Relaxed structures from a DFT study of Mo(C6H6)2 adsorbed on Si(100)-(2×1), with one H on each dimer atom

They can include metastable forms and reference structures, such as a clean host or a free molecule. Learned potentials proposed many of the starting structures, and made any amorphous part.

A slab (C12H36MoSi56), relaxed in r2SCAN+rVV10 with the first 32 atoms held:
105
Lattice="10.8715 0 0 0 10.8715 0 0 0 31" pbc="T T F"
H 0.806 0.806 5.006
H 6.239 0.804 5
H 1.912 1.912 5.006
H 7.35 1.914 5
H 3.524 3.524 5.006
H 8.957 3.522 5
H 4.63 4.63 5.006
H 10.068 4.632 5
H 0.804 6.239 5
H 6.242 6.242 5.006
H 7.348 7.348 5.006
H 1.914 7.35 5
H 3.522 8.957 5
H 8.959 8.959 5.006
H 4.632 10.068 5
H 10.066 10.066 5.006
Si 0 0 5.928
Si 5.436 0 5.928
Si 2.718 2.718 5.928
Si 8.154 2.718 5.928
Si 0 5.436 5.928
Si 5.436 5.436 5.928
Si 2.718 8.154 5.928
Si 8.154 8.154 5.928
Si 4.077 1.359 7.287
Si 9.513 1.359 7.287
Si 1.359 4.077 7.287
Si 6.795 4.077 7.287
Si 4.077 6.795 7.287
Si 9.513 6.795 7.287
Si 1.359 9.513 7.287
Si 6.795 9.513 7.287
Si 8.131 0.023 8.644
Si 5.458 2.696 8.644
Si 10.848 2.742 8.643
Si 8.177 5.413 8.643
Si 2.693 5.46 8.643
Si 0.024 8.13 8.643
Si 5.413 8.178 8.643
Si 2.741 10.849 8.643
Si 1.359 1.36 9.916
Si 4.074 4.079 9.917
Si 6.795 6.795 9.916
Si 9.514 9.511 9.917
Si 6.794 1.36 10.083
Si 9.511 4.077 10.084
Si 1.358 6.795 10.085
Si 4.077 9.514 10.084
Si 0.001 0 11.229
Si 2.715 2.72 11.231
Si 5.434 5.439 11.23
Si 8.154 8.152 11.232
Si 5.436 0.002 11.484
Si 8.151 2.718 11.484
Si 10.869 5.436 11.485
Si 2.718 8.156 11.483
Si 9.588 1.279 12.72
Si 4 1.441 12.722
Si 1.431 4 12.725
Si 6.713 4.154 12.721
Si 4.153 6.722 12.723
Si 9.434 6.87 12.727
Si 6.874 9.438 12.722
Si 1.284 9.592 12.723
Si 2.213 0.512 13.939
Si 0.502 2.208 13.939
Si 4.923 3.231 13.941
Si 3.22 4.934 13.936
Si 7.64 5.94 13.94
Si 5.945 7.651 13.94
Si 10.368 8.661 13.937
Si 8.664 10.362 13.941
H 2.601 0.143 15.333
H 0.109 2.574 15.332
H 5.301 2.854 15.337
H 2.829 5.327 15.323
H 8.005 5.548 15.334
H 5.575 8.04 15.334
H 10.762 8.275 15.325
H 8.286 10.741 15.336
H 0.026 5.563 15.596
H 2.616 8.137 15.647
C 0.027 5.556 16.682
C 2.605 8.111 16.733
H 1.556 4.022 16.838
H 4.119 6.562 16.878
H 9.385 7.104 16.863
H 1.072 9.638 16.922
C 0.894 4.683 17.384
C 10.042 6.429 17.398
C 3.456 7.218 17.429
C 1.73 8.961 17.453
Mo 1.31 6.811 18.096
C 0.907 4.684 18.8
C 10.055 6.431 18.814
C 3.43 7.172 18.844
C 1.704 8.916 18.869
H 1.581 4.026 19.335
H 4.071 6.477 19.374
H 9.411 7.109 19.36
H 1.024 9.556 19.418
C 0.051 5.558 19.516
C 2.554 8.021 19.565
H 0.072 5.57 20.599
H 2.524 7.976 20.647

A slab (C12H36MoSi56), relaxed in r2SCAN+rVV10 with the first 32 atoms held:
105
Lattice="10.8715 0 0 0 10.8715 0 0 0 31" pbc="T T F"
H 0.806 0.806 5.006
H 6.239 0.804 5
H 1.912 1.912 5.006
H 7.35 1.914 5
H 3.524 3.524 5.006
H 8.957 3.522 5
H 4.63 4.63 5.006
H 10.068 4.632 5
H 0.804 6.239 5
H 6.242 6.242 5.006
H 7.348 7.348 5.006
H 1.914 7.35 5
H 3.522 8.957 5
H 8.959 8.959 5.006
H 4.632 10.068 5
H 10.066 10.066 5.006
Si 0 0 5.928
Si 5.436 0 5.928
Si 2.718 2.718 5.928
Si 8.154 2.718 5.928
Si 0 5.436 5.928
Si 5.436 5.436 5.928
Si 2.718 8.154 5.928
Si 8.154 8.154 5.928
Si 4.077 1.359 7.287
Si 9.513 1.359 7.287
Si 1.359 4.077 7.287
Si 6.795 4.077 7.287
Si 4.077 6.795 7.287
Si 9.513 6.795 7.287
Si 1.359 9.513 7.287
Si 6.795 9.513 7.287
Si 8.13 0.023 8.644
Si 5.458 2.695 8.643
Si 10.85 2.742 8.644
Si 8.178 5.413 8.643
Si 2.694 5.458 8.644
Si 0.023 8.13 8.643
Si 5.413 8.178 8.643
Si 2.741 10.849 8.643
Si 1.36 1.36 9.918
Si 4.076 4.076 9.918
Si 6.798 6.797 9.916
Si 9.511 9.51 9.917
Si 6.794 1.36 10.083
Si 9.515 4.079 10.084
Si 1.357 6.793 10.085
Si 4.076 9.513 10.083
Si 10.87 -0.001 11.227
Si 2.718 2.718 11.235
Si 5.438 5.438 11.226
Si 8.155 8.152 11.236
Si 5.435 0.001 11.483
Si 8.155 2.721 11.48
Si 0 5.436 11.492
Si 2.716 8.153 11.481
Si 9.589 1.283 12.717
Si 4.001 1.435 12.727
Si 1.438 3.998 12.732
Si 6.722 4.159 12.718
Si 4.154 6.718 12.716
Si 9.436 6.872 12.736
Si 6.869 9.438 12.723
Si 1.277 9.586 12.719
Si 2.21 0.498 13.937
Si 0.506 2.202 13.94
Si 4.938 3.226 13.936
Si 3.235 4.93 13.938
Si 7.638 5.948 13.945
Si 5.937 7.65 13.938
Si 10.359 8.671 13.945
Si 8.657 10.371 13.938
H 2.586 0.108 15.33
H 0.132 2.566 15.34
H 5.33 2.849 15.328
H 2.872 5.302 15.338
H 7.996 5.573 15.344
H 5.554 8.025 15.333
H 10.731 8.314 15.345
H 8.282 10.753 15.333
H 0.236 5.219 15.43
H 2.754 2.677 16.161
C 0.1 5.372 16.497
H 1.623 6.914 16.636
H 9.425 3.859 16.685
C 2.604 2.853 17.221
C 10.017 4.603 17.206
C 0.885 6.334 17.178
H 4.112 4.409 17.339
H 1.036 1.364 17.409
C 1.631 2.107 17.928
C 3.376 3.834 17.888
Mo 1.17 4.324 18.218
C 9.847 4.795 18.599
C 0.716 6.527 18.571
H 9.127 4.197 19.145
H 1.327 7.252 19.096
C 1.429 2.343 19.31
C 3.173 4.072 19.27
C 10.632 5.757 19.281
H 3.752 4.832 19.78
H 0.675 1.784 19.851
C 2.201 3.325 19.981
H 10.512 5.894 20.349
H 2.035 3.517 21.034

A slab (C12H36MoSi56), relaxed in r2SCAN+rVV10 with the first 32 atoms held:
105
Lattice="10.8715 0 0 0 10.8715 0 0 0 31" pbc="T T F"
H 0.806 0.806 5.006
H 6.239 0.804 5
H 1.912 1.912 5.006
H 7.35 1.914 5
H 3.524 3.524 5.006
H 8.957 3.522 5
H 4.63 4.63 5.006
H 10.068 4.632 5
H 0.804 6.239 5
H 6.242 6.242 5.006
H 7.348 7.348 5.006
H 1.914 7.35 5
H 3.522 8.957 5
H 8.959 8.959 5.006
H 4.632 10.068 5
H 10.066 10.066 5.006
Si 0 0 5.928
Si 5.436 0 5.928
Si 2.718 2.718 5.928
Si 8.154 2.718 5.928
Si 0 5.436 5.928
Si 5.436 5.436 5.928
Si 2.718 8.154 5.928
Si 8.154 8.154 5.928
Si 4.077 1.359 7.287
Si 9.513 1.359 7.287
Si 1.359 4.077 7.287
Si 6.795 4.077 7.287
Si 4.077 6.795 7.287
Si 9.513 6.795 7.287
Si 1.359 9.513 7.287
Si 6.795 9.513 7.287
Si 8.13 0.022 8.643
Si 5.459 2.695 8.643
Si 10.85 2.742 8.644
Si 8.179 5.413 8.643
Si 2.694 5.458 8.643
Si 0.023 8.129 8.643
Si 5.414 8.177 8.643
Si 2.741 10.849 8.643
Si 1.36 1.359 9.917
Si 4.077 4.076 9.917
Si 6.798 6.796 9.916
Si 9.511 9.508 9.916
Si 6.795 1.36 10.082
Si 9.515 4.079 10.084
Si 1.357 6.791 10.084
Si 4.076 9.512 10.082
Si 2.719 2.717 11.234
Si 5.438 5.437 11.226
Si 8.156 8.151 11.236
Si 10.87 10.869 11.225
Si 5.436 0 11.482
Si 8.155 2.72 11.48
Si 0 5.435 11.492
Si 2.716 8.151 11.479
Si 9.589 1.28 12.714
Si 4.002 1.433 12.725
Si 1.438 3.995 12.73
Si 6.722 4.158 12.717
Si 4.153 6.717 12.715
Si 9.436 6.87 12.737
Si 6.869 9.437 12.723
Si 1.277 9.583 12.716
Si 2.211 0.495 13.933
Si 0.506 2.197 13.936
Si 4.938 3.225 13.935
Si 3.234 4.929 13.937
Si 7.637 5.948 13.945
Si 5.936 7.65 13.937
Si 10.359 8.669 13.944
Si 8.657 10.37 13.937
H 2.587 0.103 15.325
H 0.135 2.557 15.336
H 5.33 2.848 15.327
H 2.869 5.302 15.336
H 7.993 5.575 15.345
H 5.554 8.024 15.332
H 10.734 8.313 15.344
H 8.283 10.752 15.333
H 0.174 5.142 15.404
H 2.751 2.642 16.127
C 0.042 5.291 16.472
H 1.551 6.846 16.608
H 9.381 3.764 16.664
C 2.589 2.804 17.188
C 9.969 4.511 17.184
C 0.822 6.258 17.152
H 1.035 1.298 17.345
H 4.078 4.377 17.336
C 1.617 2.04 17.877
C 3.344 3.787 17.872
Mo 1.129 4.249 18.187
C 0.656 6.447 18.546
C 9.803 4.699 18.578
H 9.091 4.095 19.125
H 1.262 7.177 19.069
C 1.399 2.26 19.26
C 3.126 4.007 19.255
C 10.583 5.668 19.259
H 0.645 1.69 19.788
H 3.691 4.768 19.779
C 2.154 3.243 19.948
H 10.465 5.803 20.327
H 1.975 3.424 21.001

A slab (C12H36MoSi56), relaxed in r2SCAN+rVV10 with the first 32 atoms held:
105
Lattice="10.8715 0 0 0 10.8715 0 0 0 31" pbc="T T F"
H 0.806 0.806 5.006
H 6.239 0.804 5
H 1.912 1.912 5.006
H 7.35 1.914 5
H 3.524 3.524 5.006
H 8.957 3.522 5
H 4.63 4.63 5.006
H 10.068 4.632 5
H 0.804 6.239 5
H 6.242 6.242 5.006
H 7.348 7.348 5.006
H 1.914 7.35 5
H 3.522 8.957 5
H 8.959 8.959 5.006
H 4.632 10.068 5
H 10.066 10.066 5.006
Si 0 0 5.928
Si 5.436 0 5.928
Si 2.718 2.718 5.928
Si 8.154 2.718 5.928
Si 0 5.436 5.928
Si 5.436 5.436 5.928
Si 2.718 8.154 5.928
Si 8.154 8.154 5.928
Si 4.077 1.359 7.287
Si 9.513 1.359 7.287
Si 1.359 4.077 7.287
Si 6.795 4.077 7.287
Si 4.077 6.795 7.287
Si 9.513 6.795 7.287
Si 1.359 9.513 7.287
Si 6.795 9.513 7.287
Si 8.13 0.024 8.644
Si 5.458 2.696 8.643
Si 10.849 2.743 8.643
Si 8.179 5.414 8.642
Si 2.694 5.46 8.644
Si 0.023 8.131 8.644
Si 5.413 8.179 8.643
Si 2.74 10.85 8.643
Si 1.36 1.361 9.917
Si 4.077 4.079 9.918
Si 6.8 6.8 9.914
Si 9.513 9.514 9.919
Si 6.795 1.362 10.084
Si 9.518 4.083 10.083
Si 1.358 6.796 10.086
Si 4.076 9.515 10.082
Si 0 0.005 11.23
Si 2.717 2.72 11.235
Si 5.44 5.442 11.223
Si 8.156 8.155 11.236
Si 5.434 0.003 11.482
Si 8.158 2.725 11.478
Si 0.001 5.441 11.492
Si 2.716 8.159 11.483
Si 9.591 1.292 12.719
Si 4.001 1.437 12.727
Si 1.441 4.004 12.731
Si 6.726 4.164 12.713
Si 4.157 6.723 12.713
Si 9.438 6.878 12.737
Si 6.869 9.441 12.722
Si 1.279 9.594 12.725
Si 2.209 0.51 13.945
Si 0.505 2.215 13.947
Si 4.944 3.228 13.929
Si 3.243 4.933 13.933
Si 7.641 5.951 13.944
Si 5.939 7.653 13.938
Si 10.354 8.681 13.945
Si 8.653 10.38 13.935
H 2.586 0.125 15.34
H 0.127 2.591 15.343
H 5.339 2.851 15.32
H 2.886 5.301 15.333
H 7.998 5.571 15.343
H 5.554 8.027 15.333
H 10.716 8.334 15.348
H 8.277 10.76 15.33
H 0.338 5.338 15.398
H 2.834 2.799 16.198
C 0.243 5.559 16.457
H 1.804 7.07 16.453
H 9.545 4.097 16.788
C 1.073 6.541 17.052
C 10.167 4.858 17.242
C 2.716 3.034 17.25
H 4.267 4.554 17.254
H 1.113 1.602 17.55
C 3.53 4.026 17.849
C 1.74 2.352 18.017
Mo 1.346 4.592 18.203
C 0.955 6.824 18.435
C 10.049 5.141 18.625
H 1.599 7.566 18.892
C 3.367 4.34 19.22
H 9.336 4.595 19.231
C 0.007 6.124 19.221
C 1.58 2.664 19.39
H 3.978 5.109 19.677
H 0.825 2.154 19.977
C 2.394 3.656 19.991
H 10.799 6.329 20.282
H 2.26 3.905 21.037

A slab (C12H36MoSi56), relaxed in r2SCAN+rVV10 with the first 32 atoms held:
105
Lattice="10.8715 0 0 0 10.8715 0 0 0 31" pbc="T T F"
H 0.806 0.806 5.006
H 6.239 0.804 5
H 1.912 1.912 5.006
H 7.35 1.914 5
H 3.524 3.524 5.006
H 8.957 3.522 5
H 4.63 4.63 5.006
H 10.068 4.632 5
H 0.804 6.239 5
H 6.242 6.242 5.006
H 7.348 7.348 5.006
H 1.914 7.35 5
H 3.522 8.957 5
H 8.959 8.959 5.006
H 4.632 10.068 5
H 10.066 10.066 5.006
Si 0 0 5.928
Si 5.436 0 5.928
Si 2.718 2.718 5.928
Si 8.154 2.718 5.928
Si 0 5.436 5.928
Si 5.436 5.436 5.928
Si 2.718 8.154 5.928
Si 8.154 8.154 5.928
Si 4.077 1.359 7.287
Si 9.513 1.359 7.287
Si 1.359 4.077 7.287
Si 6.795 4.077 7.287
Si 4.077 6.795 7.287
Si 9.513 6.795 7.287
Si 1.359 9.513 7.287
Si 6.795 9.513 7.287
Si 8.135 0.021 8.641
Si 5.457 2.698 8.64
Si 10.85 2.743 8.641
Si 8.181 5.413 8.647
Si 2.695 5.459 8.648
Si 0.031 8.124 8.646
Si 5.412 8.171 8.641
Si 2.739 10.846 8.646
Si 1.359 1.364 9.918
Si 4.078 4.077 9.921
Si 6.788 6.788 9.919
Si 9.52 9.508 9.912
Si 6.797 1.361 10.071
Si 9.538 4.093 10.087
Si 1.362 6.79 10.1
Si 4.059 9.484 10.081
Si 2.71 2.729 11.236
Si 5.426 5.437 11.246
Si 8.159 8.146 11.22
Si 0.007 10.866 11.229
Si 5.424 10.854 11.438
Si 8.169 2.731 11.454
Si 0.033 5.428 11.527
Si 2.723 8.12 11.525
Si 9.595 1.305 12.692
Si 3.995 1.401 12.672
Si 6.736 4.146 12.701
Si 9.437 6.881 12.736
Si 6.856 9.44 12.677
Si 1.268 9.579 12.744
Si 1.514 4.02 12.794
Si 4.136 6.647 12.791
Si 2.216 0.503 13.933
Si 0.514 2.207 13.93
Si 4.977 3.142 13.88
Si 7.638 5.948 13.936
Si 5.94 7.661 13.91
Si 10.283 8.73 13.939
Si 8.604 10.423 13.89
Si 3.302 4.854 14.182
H 1.527 6.706 14.293
H 5.473 2.594 15.181
H 2.612 0.144 15.332
H 0.108 2.525 15.335
H 8.008 5.577 15.341
H 5.605 8.103 15.3
H 8.218 10.795 15.287
H 0.113 4.931 15.425
C 1.464 6.635 15.373
H 10.544 8.445 15.376
H 2.31 3.923 15.77
H 2.914 8.172 15.79
C 0.631 5.692 15.996
C 2.191 7.505 16.249
H 5.784 4.452 16.293
Mo 2.797 5.315 16.653
C 5.027 4.681 17.031
H 5.425 6.815 17.001
H 4.28 2.671 17.101
C 0.613 5.735 17.417
C 4.801 6.03 17.401
C 1.46 7.969 17.443
C 4.186 3.671 17.501
H 1.542 9.002 17.761
H 0.092 4.937 17.934
C 0.664 7.072 18.038
C 3.118 3.978 18.402
C 3.922 6.282 18.514
H 2.466 3.196 18.76
H 0.035 7.299 18.891
H 3.81 7.291 18.89
C 3.117 5.277 19.011
H 2.394 5.508 19.784
